Relaxed surfaces of TiV2Ru2 (I4/mmm)

Miller indices refer to the conventional cell with roughly a = 3.0 Å, c = 15.0 Å. A slab's termination, or an adsorbate's site, needn't be the most stable one. Unless it was free, the lattice is the bulk crystal's, which may come from another functional.

A (110) slab (12 Ru, 6 Ti and 12 V atoms), relaxed in r2SCAN:
30
Lattice="4.251 0 0 -2.1255 7.5899 0 0 0 25.3274" pbc="T T F"
Ti 0 0 7.146
Ru 2.125 1.632 7.493
V 0 3.006 7.454
V 2.125 4.584 7.454
Ru 0 5.958 7.493
Ti 2.125 0 9.397
Ru 0 1.551 9.494
V 2.125 3.053 9.477
V 0 4.537 9.477
Ru 2.125 6.039 9.494
Ti 0 0 11.592
Ru 2.125 1.56 11.605
V 0 3.043 11.612
V 2.125 4.547 11.612
Ru 0 6.03 11.605
Ti 2.125 0 13.735
Ru 0 1.56 13.722
V 2.125 3.043 13.716
V 0 4.547 13.716
Ru 2.125 6.03 13.722
Ru 2.125 1.551 15.833
Ru 0 6.039 15.833
Ti 0 0 15.93
V 0 3.053 15.851
V 2.125 4.537 15.851
Ru 0 1.632 17.835
Ru 2.125 5.958 17.835
V 2.125 3.006 17.873
V 0 4.584 17.873
Ti 2.125 0 18.182

A (105) slab (12 Ru, 6 Ti and 12 V atoms), relaxed in r2SCAN:
30
Lattice="3.0059 0 0 -1.5029 10.6807 0 0 0 25.4446" pbc="T T F"
Ti 1.503 6.438 7.226
V 1.503 2.133 7.447
V -1.503 10.679 7.446
Ru 0 4.289 7.503
Ru 0 8.615 7.57
Ti 1.503 4.355 9.45
V 1.503 0.051 9.509
Ru 0 2.116 9.501
V 1.503 8.583 9.517
Ru 0 6.516 9.555
Ru 0 0.04 11.638
Ti 1.503 2.229 11.653
Ru 0 4.399 11.681
V 1.503 6.496 11.659
V 0 8.608 11.655
Ti 1.503 0.099 13.792
Ru 0 2.288 13.806
V 1.503 4.4 13.789
V 0 6.512 13.786
Ru 1.503 8.609 13.764
Ru 0 0.211 15.943
V 1.503 2.276 15.935
V 0 4.425 15.928
Ru 1.503 6.493 15.89
Ti 0 8.653 15.995
Ru 1.503 4.393 17.875
Ru 1.503 8.719 17.941
V 1.503 0.194 17.997
V 0 2.329 17.998
Ti 0 6.57 18.218

A (103) slab (12 Ru, 6 Ti and 12 V atoms), relaxed in r2SCAN:
30
Lattice="3.0059 0 0 -1.5029 8.8281 0 0 0 29.671" pbc="T T F"
V 0 2.57 7.62
Ru 1.503 0.632 8.061
Ti 1.503 7.276 8.199
Ru 0 5.252 8.936
V 1.503 3.189 9.393
V 0 1.059 9.971
Ru 0 7.867 10.458
Ti 1.503 5.759 10.871
Ru 0 3.612 11.512
V 1.503 1.589 12.013
V 1.503 8.361 12.512
Ru 0 6.344 13.038
Ti 1.503 4.23 13.522
Ru 0 2.099 14.063
V 1.503 0.065 14.589
V 1.503 6.845 15.082
Ru 0 4.811 15.608
Ti 1.503 2.68 16.149
Ru 0 0.566 16.633
V 0 7.377 17.159
V 1.503 5.321 17.658
Ru 0 3.298 18.159
Ti 1.503 1.151 18.8
Ru 1.503 7.871 19.213
V 0 5.85 19.7
V 1.503 3.721 20.278
Ru 0 1.658 20.735
Ti 0 8.462 21.472
Ru 1.503 6.277 21.61
V 0 4.339 22.051

A (001) slab (4 Ru, 2 Ti and 4 V atoms), relaxed in r2SCAN with the first 4 atoms held:
10
Lattice="3.0059 0 0 0 3.0059 0 0 0 28.3159" pbc="T T F"
Ru 1.503 1.503 11.812
Ti 0 0 13.376
Ru 1.503 1.503 14.94
V 0 0 16.429
Ru 0 0 7.562
V 1.503 1.503 8.803
V 0 0 10.336
V 1.503 1.503 17.91
Ru 0 0 19.439
Ti 1.503 1.503 20.912

A (107) slab (24 Ru, 12 Ti and 24 V atoms), relaxed in r2SCAN:
60
Lattice="3.0059 0 0 0 25.9453 0 0 0 25.2519" pbc="T T F"
Ti 0 0.266 7.38
Ru 1.503 2.144 7.931
Ru 0 15.155 7.968
V 0 4.202 8.115
V 1.503 17.082 8.17
V 1.503 6.279 8.466
V 0 19.174 8.47
Ru 0 8.399 8.85
Ti 1.503 10.582 8.915
Ru 1.503 21.301 8.866
Ti 0 23.434 8.93
Ru 1.503 25.622 9.482
Ru 0 12.635 9.589
V 1.503 14.671 9.817
V 0 1.77 9.9
V 1.503 3.893 10.202
V 0 16.797 10.187
Ru 0 5.937 10.489
Ru 1.503 18.852 10.5
Ti 1.503 8.154 10.784
Ti 0 21.065 10.8
Ru 0 10.278 11.213
Ru 1.503 23.238 11.202
V 1.503 12.307 11.561
V 0 25.281 11.563
V 1.503 1.438 11.978
V 0 14.402 11.964
Ru 0 3.528 12.279
Ru 1.503 16.448 12.278
Ti 1.503 5.693 12.628
Ti 0 18.598 12.624
Ru 0 7.843 12.974
Ru 1.503 20.763 12.972
V 1.503 9.89 13.288
V 0 22.854 13.274
V 0 11.984 13.691
V 1.503 24.956 13.689
Ru 1.503 14.014 14.039
Ru 0 1.053 14.05
Ti 1.503 3.226 14.452
Ti 0 16.137 14.468
Ru 0 5.44 14.752
Ru 1.503 18.355 14.763
V 1.503 7.494 15.065
V 0 20.398 15.05
V 0 9.621 15.435
V 1.503 22.521 15.352
Ru 1.503 11.657 15.663
Ru 0 24.614 15.77
Ti 1.503 0.857 16.322
Ti 0 13.71 16.337
Ru 0 2.991 16.386
Ru 1.503 15.893 16.402
V 1.503 5.118 16.782
V 0 18.012 16.786
V 0 7.21 17.081
V 1.503 20.09 17.136
Ru 1.503 9.137 17.284
Ru 0 22.147 17.321
Ti 1.503 24.026 17.872

A (112) slab (24 Ru, 12 Ti and 24 V atoms), relaxed in r2SCAN:
60
Lattice="4.251 0 0 0 15.7637 0 0 0 26.9805" pbc="T T F"
Ti 0 0.137 7.402
Ru 2.125 1.565 7.949
Ru 2.125 9.766 7.946
V 0 2.913 8.3
V 0 10.854 8.38
V 2.125 4.408 8.682
V 2.125 12.379 8.705
Ru 0 13.686 9.038
Ru 0 5.696 9.082
Ti 2.125 7.326 9.154
Ti 2.125 15.181 9.244
Ru 0 0.922 9.842
Ru 0 8.782 9.819
V 2.125 2.357 10.24
V 2.125 10.247 10.204
V 0 3.798 10.631
V 0 11.656 10.675
Ru 2.125 5.227 11.038
Ru 2.125 13.108 11.065
Ti 0 6.746 11.35
Ti 0 14.602 11.424
Ru 2.125 8.232 11.817
Ru 2.125 0.345 11.871
V 0 1.775 12.292
V 0 9.658 12.257
V 2.125 3.232 12.683
V 2.125 11.114 12.707
Ru 0 4.665 13.07
Ru 0 12.545 13.117
Ti 2.125 6.166 13.462
Ti 2.125 14.041 13.518
Ru 0 7.661 13.864
Ru 0 15.542 13.911
V 2.125 1.211 14.297
V 2.125 9.093 14.273
V 0 2.668 14.689
V 0 10.549 14.724
Ru 2.125 4.098 15.109
Ru 2.125 11.975 15.163
Ti 0 5.605 15.556
Ti 0 13.461 15.63
Ru 2.125 7.098 15.915
Ru 2.125 14.98 15.942
V 0 0.645 16.349
V 0 8.551 16.306
V 2.125 2.086 16.741
V 2.125 9.96 16.776
Ru 0 3.52 17.139
Ru 0 11.425 17.162
Ti 2.125 5.025 17.737
Ti 2.125 12.881 17.827
Ru 0 6.52 17.942
Ru 0 14.51 17.899
V 2.125 0.035 18.298
V 2.125 7.827 18.275
V 0 9.353 18.601
V 0 1.53 18.68
Ru 2.125 2.878 19.031
Ru 2.125 10.441 19.035
Ti 0 4.306 19.579

A (1 1 10) slab (18 Ru, 9 Ti and 18 V atoms), relaxed in r2SCAN:
45
Lattice="4.251 0 0 0 13.0594 0 0 0 24.6569" pbc="T T F"
Ti 0 6.127 7.38
V 0 0.733 7.569
Ru 0 3.563 7.56
V 0 11.219 7.587
Ru 0 8.776 7.674
Ti 2.125 4.394 8.475
Ru 2.125 1.625 8.567
V 2.125 9.58 8.602
V 2.125 12.183 8.621
Ru 2.125 6.982 8.672
Ru 0 0.02 9.831
Ti 0 2.72 9.784
Ru 0 5.355 9.888
V 0 7.915 9.863
V 0 10.52 9.862
Ti 2.125 0.981 11.058
Ru 2.125 3.627 11.108
V 2.125 6.178 11.081
V 2.125 8.778 11.099
Ru 2.125 11.36 11.076
Ru 0 1.87 12.329
V 0 4.458 12.324
V 0 7.045 12.333
Ru 0 9.634 12.328
Ti 0 12.281 12.328
Ru 2.125 7.877 13.549
Ru 2.125 0.143 13.581
V 2.125 2.725 13.558
V 2.125 5.325 13.576
Ti 2.125 10.523 13.599
V 0 0.983 14.795
V 0 3.589 14.794
Ru 0 6.148 14.769
Ru 0 11.484 14.825
Ti 0 8.784 14.873
Ru 2.125 4.522 15.985
V 2.125 12.38 16.036
V 2.125 1.923 16.054
Ru 2.125 9.878 16.09
Ti 2.125 7.109 16.182
Ru 0 2.728 16.983
V 0 0.285 17.07
Ru 0 7.94 17.097
V 0 10.77 17.088
Ti 0 5.377 17.277

A (215) slab (18 Ru, 9 Ti and 18 V atoms), relaxed in r2SCAN:
45
Lattice="6.7214 0 0 -3.3607 8.3006 0 0 0 24.5705" pbc="T T F"
Ti 1.337 0.983 7.375
Ru 3.326 2.874 7.562
V -1.409 4.391 7.55
V 0.587 6.093 7.584
Ru 2.66 7.557 7.61
Ti 5.343 1.587 8.414
Ru 0.595 3.314 8.571
V 2.677 4.923 8.615
V -2.053 6.591 8.607
Ru -0.067 8.193 8.658
Ru 0.678 0.507 9.835
Ti 2.698 2.189 9.769
Ru 4.716 3.904 9.839
V 0.016 5.527 9.812
V 2.039 7.171 9.841
Ru 4.724 1.033 11.048
Ti 0.008 2.73 11.005
Ru 2.02 4.437 11.06
V 4.049 6.061 11.063
V -0.675 7.708 11.062
Ru 2.017 1.567 12.284
Ti 4.033 3.266 12.285
Ru -0.673 4.964 12.287
V 1.341 6.588 12.281
V 3.364 8.244 12.289
V 4.017 0.47 13.508
Ru -0.676 2.094 13.511
Ru 3.341 5.498 13.523
V -1.341 7.123 13.509
Ti 1.336 3.801 13.566
Ru 3.349 2.627 14.732
Ru 0.666 6.024 14.735
V 2.666 7.661 14.73
V 1.328 1.004 14.759
Ti -1.354 4.343 14.802
Ru -1.949 6.639 15.912
V 5.389 1.608 15.956
Ru 0.749 3.217 16
V 0.036 8.241 15.963
Ti 2.723 4.944 16.156
V 0.758 0.439 16.986
V 2.753 2.14 17.02
Ru 4.74 3.657 17.008
Ru 2.044 7.274 16.961
Ti 0.007 5.548 17.196

A (116) slab (14 Ru, 7 Ti and 14 V atoms), relaxed in r2SCAN:
35
Lattice="4.251 0 0 0 9.9129 0 0 0 25.7073" pbc="T T F"
Ru 0 7.17 7.663
V 2.125 0.657 7.892
Ti 0 4.428 7.956
V 2.125 8.086 8.413
Ru 0 1.854 8.699
Ru 2.125 5.58 8.992
V 0 9.28 9.216
Ti 2.125 3.086 9.404
V 0 6.768 9.94
Ru 2.125 0.465 10.243
Ru 0 4.289 10.575
V 2.125 7.912 10.917
Ti 0 1.714 11.184
V 2.125 5.389 11.55
Ru 0 9.047 11.882
Ru 2.125 2.922 12.186
V 0 6.564 12.546
Ti 2.125 0.342 12.854
V 0 4.034 13.162
Ru 2.125 7.676 13.521
Ru 0 1.551 13.825
V 2.125 5.209 14.158
Ti 0 8.884 14.524
V 2.125 2.685 14.79
Ru 0 6.309 15.132
Ru 2.125 0.219 15.464
V 0 3.829 15.767
Ti 2.125 7.511 16.303
V 0 1.317 16.491
Ru 2.125 5.017 16.716
Ru 0 8.744 17.008
V 2.125 2.512 17.295
V 2.125 0.027 17.816
Ti 0 6.169 17.752
Ru 0 3.428 18.044

A (114) slab (12 Ru, 6 Ti and 12 V atoms), relaxed in r2SCAN:
30
Lattice="4.251 0 0 2.1255 8.6992 0 0 0 26.1527" pbc="T T F"
Ru 4.251 8.224 7.665
V 4.251 0.556 8.285
Ti 4.251 5.574 8.419
V 2.125 1.946 8.962
Ru 2.125 6.916 9.235
Ru 4.251 3.166 9.577
V 4.251 8.267 9.95
Ti 2.125 4.549 10.108
V 4.251 0.824 10.711
Ru 4.251 5.91 11.013
Ru 2.125 2.134 11.426
V 2.125 7.183 11.772
Ti 4.251 3.5 12.108
V 4.251 8.512 12.56
Ru 2.125 4.873 12.86
Ru 4.251 1.1 13.293
V 4.251 6.16 13.592
Ti 2.125 2.473 14.045
V 2.125 7.49 14.381
Ru 4.251 3.84 14.727
Ru 2.125 0.063 15.139
V 2.125 5.149 15.442
Ti 4.251 1.424 16.045
V 4.251 6.406 16.203
Ru 2.125 2.807 16.576
Ru 2.125 7.756 16.918
V 4.251 4.028 17.191
Ti 2.125 0.4 17.734
V 2.125 5.418 17.868
Ru 4.251 6.449 18.487

A (118) slab (16 Ru, 8 Ti and 16 V atoms), relaxed in r2SCAN with the first 15 atoms held:
40
Lattice="4.251 0 0 2.1255 11.3969 0 0 0 25.7196" pbc="T T F"
V 2.125 6.49 10.983
V 2.125 3.917 11.292
Ru 2.125 1.339 11.596
Ti 4.251 10.109 11.845
Ru 4.251 7.482 12.094
V 4.251 4.904 12.399
V 4.251 2.331 12.708
Ru 2.125 11.15 13.012
Ti 2.125 8.523 13.261
Ru 2.125 5.896 13.51
V 2.125 3.319 13.814
V 2.125 0.746 14.123
Ru 4.251 9.565 14.427
Ti 4.251 6.938 14.676
Ru 4.251 4.311 14.925
Ti 4.251 3.5 7.616
Ru 4.251 6.226 7.679
Ru 4.251 0.95 8.083
V 2.125 9.513 8.321
V 2.125 7.003 8.554
Ru 2.125 4.436 8.786
Ti 2.125 1.874 8.884
Ru 4.251 10.519 9.281
V 4.251 8.091 9.513
V 4.251 5.494 9.871
Ru 4.251 2.959 10.194
Ti 4.251 0.318 10.372
Ru 2.125 9.039 10.679
V 4.251 1.749 15.257
V 2.125 10.54 15.541
Ru 2.125 8.011 15.814
Ti 2.125 5.326 16.235
Ru 2.125 2.796 16.335
V 2.125 0.221 16.689
V 4.251 9.018 16.938
Ru 4.251 6.463 17.145
Ru 4.251 1.13 17.512
Ti 4.251 3.847 17.535
V 2.125 10.058 17.881
V 2.125 7.458 18.087
